Relaxed surfaces of Bi3Te2Li3O12 (Ia-3d)

Miller indices refer to the conventional cell with roughly a = 12.6 Å. A slab's termination, or an adsorbate's site, needn't be the most stable one. Unless it was free, the lattice is the bulk crystal's, which may come from another functional.

A (110) slab (24 Bi, 24 Li, 96 O and 16 Te atoms), relaxed in PBEsol with the first 84 atoms held:
160
Lattice="10.8884 0 0 -3.6295 10.2657 0 0 0 32.0497" pbc="T T F"
O 4.248 0.065 11.484
O -2.433 10.201 11.484
O -1.355 4.357 11.675
O 3.17 5.909 11.675
Bi 8.166 0 12.172
Li -0.907 2.566 12.172
Bi 0.907 5.133 12.172
Li 2.722 7.699 12.172
O 0.93 2.741 12.669
O 0.885 7.524 12.669
O 6.799 3.673 12.86
O 5.904 6.593 12.86
Li 4.537 0.642 13.283
Bi 4.537 4.491 13.283
Bi 8.166 5.774 13.283
Li -2.722 9.624 13.283
O 3.436 2.201 13.38
O -1.622 8.064 13.38
O 8.88 1.87 13.571
O 3.823 8.395 13.571
O 6.374 0.984 13.683
O 6.329 9.281 13.683
O 2.275 4.449 14.204
O -0.46 5.817 14.204
Te 1.815 2.566 14.395
Te 7.259 2.566 14.395
Te 0 7.699 14.395
Te 5.444 7.699 14.395
O 1.355 0.684 14.586
O 0.46 9.582 14.586
O 8.144 4.148 15.106
O 4.559 6.117 15.106
O 5.637 3.262 15.218
O 7.066 7.003 15.218
O 0.193 2.931 15.409
O 1.622 7.334 15.409
Bi 9.981 0.642 15.506
Li -0.907 4.491 15.506
Li 2.722 5.774 15.506
Bi 2.722 9.624 15.506
O 7.719 1.46 15.929
O 4.984 8.806 15.929
O 2.699 2.392 16.12
O -0.885 7.874 16.12
Bi 2.722 0 16.617
Li 4.537 2.566 16.617
Bi 6.352 5.133 16.617
Li -2.722 7.699 16.617
O 4.984 0.776 17.114
O -3.17 9.49 17.114
O -0.618 5.068 17.305
O 2.433 5.197 17.305
Li 8.166 1.925 17.728
Bi 0.907 3.208 17.728
Bi 0.907 7.058 17.728
Li 4.537 8.341 17.728
O 10.004 1.407 17.825
O 2.699 8.859 17.825
O 4.826 3.836 18.016
O 7.877 6.43 18.016
O 7.877 3.771 18.128
O 4.826 6.494 18.128
O 1.622 1.061 18.649
O 0.193 9.205 18.649
Te 0 0 18.84
Te 5.444 0 18.84
Te -1.815 5.133 18.84
Te 3.629 5.133 18.84
O 7.066 1.061 19.031
O 5.637 9.205 19.031
O 2.433 3.771 19.551
O -0.618 6.494 19.551
O -0.618 3.836 19.663
O 2.433 6.43 19.663
O 4.559 1.407 19.854
O -2.745 8.859 19.854
Li 2.722 1.925 19.951
Bi 6.352 3.208 19.951
Bi 6.352 7.058 19.951
Li -0.907 8.341 19.951
O 4.826 5.068 20.374
O 7.877 5.197 20.374
O 10.429 0.776 20.566
O 2.275 9.49 20.566
O 6.632 2.88 7.424
O 6.071 7.386 7.424
Bi 6.352 5.133 7.946
Li 4.925 2.561 8.002
Li 7.778 7.704 8.002
Bi 2.722 0 8.06
O 6.503 0.047 8.378
O 4.199 4.21 8.368
O 8.505 6.055 8.368
O 6.2 10.218 8.378
Bi 7.984 2 8.715
Bi 4.719 8.265 8.715
O -0.988 3.735 8.949
O 2.803 6.531 8.949
Li 0.741 3.225 8.968
Li 1.074 7.041 8.968
O 1.257 1.321 9.12
O 4.104 1.282 9.116
O 0.558 8.945 9.12
O -2.289 8.984 9.116
O 7.415 4.13 9.833
O 5.288 6.135 9.833
Te -1.784 5.131 9.919
Te 3.599 5.134 9.919
Te 5.47 0.003 9.96
Te 7.233 10.263 9.96
O 1.964 4.053 10.146
O -0.149 6.212 10.146
O 6.607 1.448 10.604
O 6.096 8.818 10.604
O 9.748 1.253 10.842
O 2.955 9.013 10.842
O 4.436 3.682 11.044
O 8.267 6.584 11.044
Bi 2.746 2.004 11.14
Li 6.319 3.245 11.088
Li 6.384 7.02 11.088
Bi -0.931 8.262 11.14
Bi 8.166 0 20.782
Li -0.825 2.545 21.067
Bi 0.907 5.133 21.09
Li 2.64 7.721 21.067
O 8.203 2.295 21.499
O 4.501 7.971 21.499
O 2.242 1.522 21.805
O -0.427 8.744 21.805
Li 4.527 4.47 22.218
Li 8.176 5.796 22.218
O 5.758 3.009 22.279
O 6.945 7.257 22.279
Bi 4.45 0.721 22.494
Bi -2.636 9.545 22.494
O 0.121 3.345 22.569
O 2.622 4.254 22.644
O -0.807 6.012 22.644
O 1.694 6.92 22.569
Te 7.415 2.609 23.188
Te 5.288 7.657 23.188
Te 1.826 2.545 23.405
Te -0.011 7.721 23.405
O 7.802 4.422 23.474
O 4.901 5.844 23.474
O 6.635 0.93 23.58
O 6.069 9.335 23.58
O 0.805 1.031 23.986
O 1.01 9.234 23.986
O 3.507 1.991 24.079
O -1.692 8.275 24.079
Bi -0.813 4.41 24.316
Bi 2.628 5.855 24.316
O 8.869 2.259 24.353
O 3.835 8.007 24.353
Li 9.918 0.732 24.488
Li 2.786 9.534 24.488
O 1.319 3.68 24.884
O 0.495 6.586 24.884

A (110) slab (24 Bi, 24 Li, 96 O and 16 Te atoms), relaxed in PBEsol:
160
Lattice="10.8884 0 0 -3.6295 10.2657 0 0 0 32.2407" pbc="T T F"
Te 3.607 5.455 7.142
Te 5.697 0.078 7.362
O 7.33 1.006 7.442
O -0.395 6.711 7.505
O 2.646 3.937 7.553
O 5.384 8.537 7.735
O 2.47 6.683 7.903
Bi 7.852 3.543 8.047
O 4.491 1.314 8.087
O -1.006 3.67 8.084
Li 2.864 2.276 8.303
O 4.972 5.368 8.534
Li -1.173 7.973 8.456
O 7.77 5.619 8.64
Bi 0.381 5.357 8.704
Bi 6.333 7.093 8.796
O -2.895 8.418 8.951
O 2.332 9.514 9.032
O 10.548 0.636 9.425
Bi 4.854 10.104 9.361
Li 2.689 7.693 9.472
Li -0.657 2.469 9.555
O 8.256 2.527 9.949
O -0.51 8.989 10.038
O 2.296 1.532 10.055
O 4.524 7.86 10.132
Bi 4.65 0.796 10.543
Li 4.646 4.501 10.471
Li 8.2 5.715 10.548
Bi -2.634 9.766 10.532
O 5.646 2.912 10.68
O -0.912 6.224 10.73
O 6.82 6.89 10.841
O 0.211 3.301 10.931
O 1.611 7.113 10.884
O 2.848 4.108 11.059
O 6.861 0.686 11.447
O 6.161 9.391 11.506
Te 1.832 2.61 11.641
Te -0.059 7.744 11.556
Te 7.259 2.572 11.651
O 7.723 4.432 11.876
Te 5.372 7.632 11.865
O 4.744 5.799 11.988
O 0.945 0.901 12.245
O -1.814 8.468 12.233
O 0.766 9.346 12.357
O 3.396 1.814 12.513
O 8.893 2.179 12.662
Bi -0.903 4.438 12.7
Bi 2.602 5.724 12.661
Li 9.982 0.593 12.758
O 3.803 8.173 12.8
Li 2.655 9.664 12.782
O 1.33 3.608 13.237
O 0.198 6.7 13.151
O 6.392 2.678 13.408
O 6.276 7.432 13.531
Li 8.135 7.691 13.837
Bi 2.783 0.005 13.903
Li 4.524 2.556 13.882
Bi 6.314 5.079 14.029
O 8.507 5.903 14.423
O 4.036 4.29 14.453
O 9.652 0.057 14.573
O 2.969 10.167 14.611
Li 0.858 7.043 14.945
Bi 8.111 1.89 14.956
Li 0.834 3.169 15.016
O -1.017 3.698 15.03
O 2.718 6.519 15.099
Bi 4.394 8.281 15.104
O 4.215 1.259 15.264
O -2.492 8.923 15.279
O 1.151 1.333 15.393
O 0.588 8.896 15.378
O 7.371 4.043 15.923
O 5.217 6.128 15.985
Te 3.569 5.096 16.136
Te 9.014 5.096 16.104
Te 1.772 10.239 16.15
Te 7.216 10.239 16.091
O 1.927 4.043 16.317
O -0.227 6.128 16.256
O 6.595 1.333 16.847
O 6.032 8.896 16.863
O 9.659 1.259 16.977
O 2.952 8.923 16.962
O 8.162 6.519 17.142
Bi -1.05 8.281 17.137
Li 6.278 3.169 17.224
O 4.427 3.698 17.211
Bi 2.667 1.89 17.285
Li 6.302 7.043 17.296
O -2.476 10.167 17.63
O 4.208 0.057 17.668
O -1.409 4.29 17.787
O 3.063 5.903 17.818
Bi 0.869 5.079 18.212
Bi 8.227 0.005 18.338
Li 9.968 2.556 18.358
Li 2.691 7.691 18.404
O 0.832 7.432 18.709
O 0.948 2.678 18.833
O 6.775 3.608 19.003
O 5.643 6.7 19.09
O -1.642 8.173 19.441
Li 4.538 0.593 19.483
Bi 4.541 4.438 19.541
Li -2.789 9.664 19.459
O 3.449 2.179 19.579
Bi 8.046 5.724 19.58
O 8.84 1.814 19.728
O 6.21 9.346 19.883
O 6.389 0.901 19.996
O 3.63 8.468 20.007
O -0.7 5.799 20.253
O 2.279 4.432 20.365
Te -0.072 7.632 20.376
Te 1.815 2.572 20.59
Te 7.276 2.61 20.6
Te 5.386 7.744 20.685
O 0.717 9.391 20.735
O 1.417 0.686 20.793
O 8.293 4.108 21.182
O 5.655 3.301 21.31
O 1.375 6.89 21.4
O 7.055 7.113 21.357
O 4.532 6.224 21.511
O 0.202 2.912 21.561
Bi 10.094 0.796 21.697
Li 2.756 5.715 21.692
Bi 2.81 9.766 21.709
Li -0.798 4.501 21.769
O -0.92 7.86 22.108
O 7.74 1.532 22.185
O 4.934 8.989 22.203
O 2.812 2.527 22.292
Li 4.787 2.469 22.686
O 5.104 0.636 22.815
Li 8.133 7.693 22.769
Bi -0.591 10.104 22.88
O -3.112 9.514 23.209
O 2.549 8.418 23.29
Bi 0.888 7.093 23.444
Bi 5.825 5.357 23.537
O 2.325 5.619 23.6
O -0.473 5.368 23.706
Li 4.271 7.973 23.785
Li 8.309 2.276 23.938
O 9.936 1.314 24.153
Bi 2.408 3.543 24.194
O 4.438 3.67 24.157
O 7.914 6.683 24.338
O -0.06 8.537 24.505
O 8.09 3.937 24.687
O 5.05 6.711 24.736
O 1.885 1.006 24.799
Te 0.253 0.078 24.878
Te -1.837 5.455 25.098

A (100) slab (24 Bi, 24 Li, 96 O and 16 Te atoms), relaxed in PBEsol with the first 68 atoms held:
160
Lattice="12.5728 0 0 0 12.5728 0 0 0 27.4946" pbc="T T F"
O 1.803 0.368 11.538
O 10.77 5.918 11.538
O 4.484 6.654 11.538
O 8.089 12.205 11.538
O 11.935 1.803 11.808
O 0.638 4.484 11.808
O 6.925 8.089 11.808
O 5.648 10.77 11.808
Te 0 0 12.176
Te 6.286 0 12.176
Li 3.143 1.572 12.176
Bi 9.43 1.572 12.176
Bi 3.143 4.715 12.176
Li 9.43 4.715 12.176
Te 0 6.286 12.176
Te 6.286 6.286 12.176
Li 3.143 7.858 12.176
Bi 9.43 7.858 12.176
Bi 3.143 11.001 12.176
Li 9.43 11.001 12.176
O 6.925 1.803 12.544
O 5.648 4.484 12.544
O 11.935 8.089 12.544
O 0.638 10.77 12.544
O 4.484 0.368 12.814
O 8.089 5.918 12.814
O 1.803 6.654 12.814
O 10.77 12.205 12.814
O 2.505 2.775 13.516
O 10.068 3.511 13.516
O 3.781 9.062 13.516
O 8.792 9.798 13.516
Bi 0 3.143 13.747
Li 6.286 3.143 13.747
Li 0 9.43 13.747
Bi 6.286 9.43 13.747
O 0.368 0.638 13.978
O 12.205 5.648 13.978
O 5.918 6.925 13.978
O 6.654 11.935 13.978
O 9.062 1.341 14.681
O 3.511 4.946 14.681
O 9.798 7.627 14.681
O 2.775 11.232 14.681
O 4.946 2.505 14.951
O 7.627 3.781 14.951
O 1.341 8.792 14.951
O 11.232 10.068 14.951
Li 1.572 0 15.319
Bi 4.715 0 15.319
Li 7.858 0 15.319
Bi 11.001 0 15.319
Te 3.143 3.143 15.319
Te 9.43 3.143 15.319
Bi 1.572 6.286 15.319
Li 4.715 6.286 15.319
Bi 7.858 6.286 15.319
Li 11.001 6.286 15.319
Te 3.143 9.43 15.319
Te 9.43 9.43 15.319
O 11.232 2.505 15.687
O 1.341 3.781 15.687
O 7.627 8.792 15.687
O 4.946 10.068 15.687
O 2.775 1.341 15.957
O 9.798 4.946 15.957
O 3.511 7.627 15.957
O 9.062 11.232 15.957
O 8.88 8.583 7.437
O 3.693 10.277 7.437
O 10.406 2.342 7.522
O 2.167 3.945 7.522
Li 0 9.43 7.548
Bi 0 3.143 7.684
O 3.399 1.397 8.496
O 9.174 4.889 8.496
O 2.701 7.666 8.496
O 9.871 11.193 8.496
O 7.678 2.541 8.63
O 4.895 3.746 8.63
O 11.319 8.712 8.682
O 1.254 10.147 8.682
Te 9.457 3.056 9.013
Te 3.116 3.23 9.013
Te 9.446 9.348 8.977
Te 3.127 9.511 8.977
Li 4.642 0.099 9.104
Li 7.931 6.188 9.104
Bi 1.715 0.007 9.193
Bi 10.858 6.279 9.193
Li 1.645 6.357 9.22
Bi 4.561 6.588 9.206
Bi 8.012 12.272 9.206
Li 10.927 12.502 9.22
O 1.16 2.422 9.363
O 11.412 3.864 9.363
O 4.823 8.745 9.569
O 7.749 10.114 9.569
O 9.722 1.205 9.832
O 2.851 5.081 9.832
O 9.153 7.454 9.872
O 3.42 11.405 9.872
O 5.952 0.605 10.34
O 6.621 5.681 10.34
Bi 6.286 3.143 10.362
O 0.319 6.888 10.359
O 12.254 11.971 10.359
Li 6.286 9.43 10.509
Bi 0 9.43 10.607
Li 0 3.143 10.684
O 3.603 2.805 10.83
O 8.97 3.481 10.83
O 2.457 9.151 10.82
O 10.115 9.708 10.82
O 6.61 0.585 16.697
O 5.963 5.701 16.697
O 12.287 6.934 16.653
O 0.286 11.925 16.653
Li 6.286 9.43 16.802
Bi 6.286 3.143 16.934
Li 0 3.143 16.958
Bi 0 9.43 16.985
O 8.795 2.818 17.134
O 3.778 3.469 17.134
O 10.008 9.096 17.147
O 2.565 9.763 17.147
O 10.563 0.312 17.58
O 2.01 5.974 17.58
O 8.204 6.537 17.698
O 4.369 12.322 17.698
O 0.672 1.711 17.909
O 11.9 4.575 17.909
O 5.64 8.212 18.096
O 6.933 10.647 18.096
Bi 2.793 1.435 18.295
Li 9.301 1.486 18.338
Li 3.272 4.801 18.338
Bi 9.78 4.852 18.295
Bi 3.072 7.724 18.314
Li 9.497 7.77 18.316
Li 3.076 11.089 18.316
Bi 9.501 11.136 18.314
Te 12.465 0.007 18.492
Te 0.108 6.28 18.492
Te 6.367 6.293 18.519
Te 6.206 12.566 18.519
O 0.812 8.112 18.72
O 11.761 10.747 18.72
O 8.017 0.294 19.049
O 5.702 1.788 18.969
O 6.871 4.498 18.969
O 4.556 5.992 19.049
O 10.825 6.688 18.972
O 1.748 12.171 18.972
Bi 6.286 9.43 19.774
O 11.676 0.618 20.002
Li 6.286 3.143 20.04
O 0.897 5.668 20.002
O 7.068 7.236 20.022
O 5.504 11.623 20.022

A (211) slab (24 Bi, 24 Li, 96 O and 16 Te atoms), relaxed in PBEsol with the first 56 atoms held:
160
Lattice="10.8884 0 0 0 17.7807 0 0 0 24.4491" pbc="T T F"
O 10.429 0.191 10.845
Bi 8.166 1.111 10.803
Bi 2.722 7.779 10.803
O 4.984 8.699 10.845
Li 8.166 10.002 10.803
Li 2.722 16.669 10.803
O 3.17 2.719 10.937
O 8.614 6.171 10.937
O 10.004 9.602 11.146
O 4.559 17.069 11.146
O 10.695 4.254 11.222
O 5.251 4.636 11.222
O 2.433 12.512 11.458
O 10.27 12.624 11.523
O 4.826 14.047 11.523
O 7.877 14.159 11.458
O 5.904 1.535 11.621
O 8.189 3.431 11.569
O 2.745 5.46 11.569
O 0.46 7.356 11.621
O 1.622 9.714 12.032
O 7.066 16.957 12.032
Li 6.352 3.334 12.086
Li 0.907 5.556 12.086
Bi 6.352 12.224 12.086
Bi 0.907 14.447 12.086
O 7.066 9.905 12.363
O 1.622 16.766 12.363
O 0.885 1.726 12.553
O 6.329 7.165 12.553
Te 0 0 12.728
Te 5.444 0 12.728
Li 2.722 2.223 12.728
Li 8.166 6.668 12.728
Te 0 8.89 12.728
Te 5.444 8.89 12.728
Li 2.722 11.113 12.728
Li 8.166 15.558 12.728
O 4.559 10.616 12.903
O 10.004 16.055 12.903
O 9.267 1.014 13.093
O 3.823 7.876 13.093
O 3.823 0.823 13.424
Bi 9.981 3.334 13.37
Bi 4.537 5.556 13.37
O 9.267 8.067 13.424
Li 9.981 12.224 13.37
Li 4.537 14.447 13.37
O 10.429 10.425 13.835
O 4.984 16.246 13.835
O 6.062 3.734 13.933
O 0.618 5.157 13.933
O 8.144 12.321 13.887
O 2.699 14.35 13.887
O 3.011 3.622 13.997
O 8.456 5.269 13.997
O 0.775 1.284 7.106
O 6.219 7.606 7.106
O 8.007 10.633 7.16
O 2.563 16.038 7.16
O 3.533 0.801 7.375
O 8.977 8.089 7.375
Li 10.267 2.273 7.637
Li 4.823 6.618 7.637
Te 1.802 9.003 7.581
Li 9.757 11.047 7.622
Li 4.313 15.624 7.622
Te 7.246 17.668 7.581
Te 7.336 8.93 7.751
Te 1.892 17.741 7.751
O 0.304 9.97 8.077
O 5.748 16.701 8.077
O 5.819 10.011 8.236
O 0.375 16.66 8.236
O 6.723 1.547 8.272
O 1.279 7.344 8.272
Bi 6.486 12.136 8.292
Bi 1.042 14.535 8.292
Li 6.424 3.403 8.367
Li 0.979 5.487 8.367
O 4.629 3.454 8.839
O 10.073 5.437 8.839
O 10.196 12.438 8.839
O 2.422 12.611 8.765
O 7.866 14.06 8.765
O 4.752 14.233 8.839
O 2.808 9.492 9.079
O 8.252 17.179 9.079
O 1.982 4.222 9.173
O 7.426 4.668 9.173
O 9.512 2.729 9.271
O 4.068 6.161 9.271
Bi 4.44 1.279 9.486
Bi 9.884 7.611 9.486
O 2.251 0.341 9.601
O 7.695 8.549 9.601
Li 4.57 10.02 9.595
Li 10.014 16.651 9.595
O 4.881 11.847 9.98
O 7.843 11.755 10.021
O 10.325 14.824 9.98
O 2.399 14.916 10.021
Te 9.053 4.426 10.115
Te 3.609 4.464 10.115
Te 3.609 13.307 10.094
Te 9.053 13.364 10.094
Bi 0.931 2.34 10.323
Bi 6.375 6.55 10.323
Bi 0.765 11.165 10.289
Bi 6.209 15.506 10.289
O 5.659 13.104 14.096
O 0.215 13.567 14.096
O 6.403 0.608 14.257
O 0.958 8.283 14.257
O 2.23 11.656 14.376
O 7.674 15.015 14.376
O 5.737 8.943 14.603
O 0.293 17.728 14.603
Li 8.2 0.882 14.834
Li 2.756 8.009 14.834
Bi 8.143 10.069 14.984
Bi 2.699 16.602 14.984
Te 1.809 4.447 15.261
Te 7.253 4.443 15.261
Bi 4.26 11.135 15.319
Te 7.244 13.314 15.277
Te 1.8 13.357 15.277
Bi 9.704 15.536 15.319
O 0.493 2.921 15.388
O 8.503 2.888 15.358
O 3.058 6.002 15.358
O 5.937 5.969 15.388
Li 1.123 1.214 15.616
Bi 4.522 1.761 15.587
Bi 9.966 7.129 15.587
Li 6.567 7.676 15.616
Bi 0.743 10.13 15.829
Bi 6.187 16.541 15.829
O 2.782 9.638 16.003
O 8.226 17.033 16.003
O 2.765 0.726 16.102
O 8.21 8.164 16.102
O 6.806 11.685 16.167
O 3.43 12.995 16.249
O 8.875 13.676 16.249
O 1.362 14.986 16.167
O 9.678 10.685 16.366
O 4.234 15.986 16.366
O 0.857 12.23 16.538
O 6.301 14.441 16.538
O 3.008 3.75 16.686
O 6.059 3.769 16.685
O 0.614 5.122 16.685
O 8.453 5.14 16.686
O 5.745 0.493 16.837
O 0.301 8.398 16.837
Bi 9.952 3.635 16.996
Bi 4.508 5.255 16.996
Li 9.912 12.382 16.983
Li 4.468 14.289 16.983
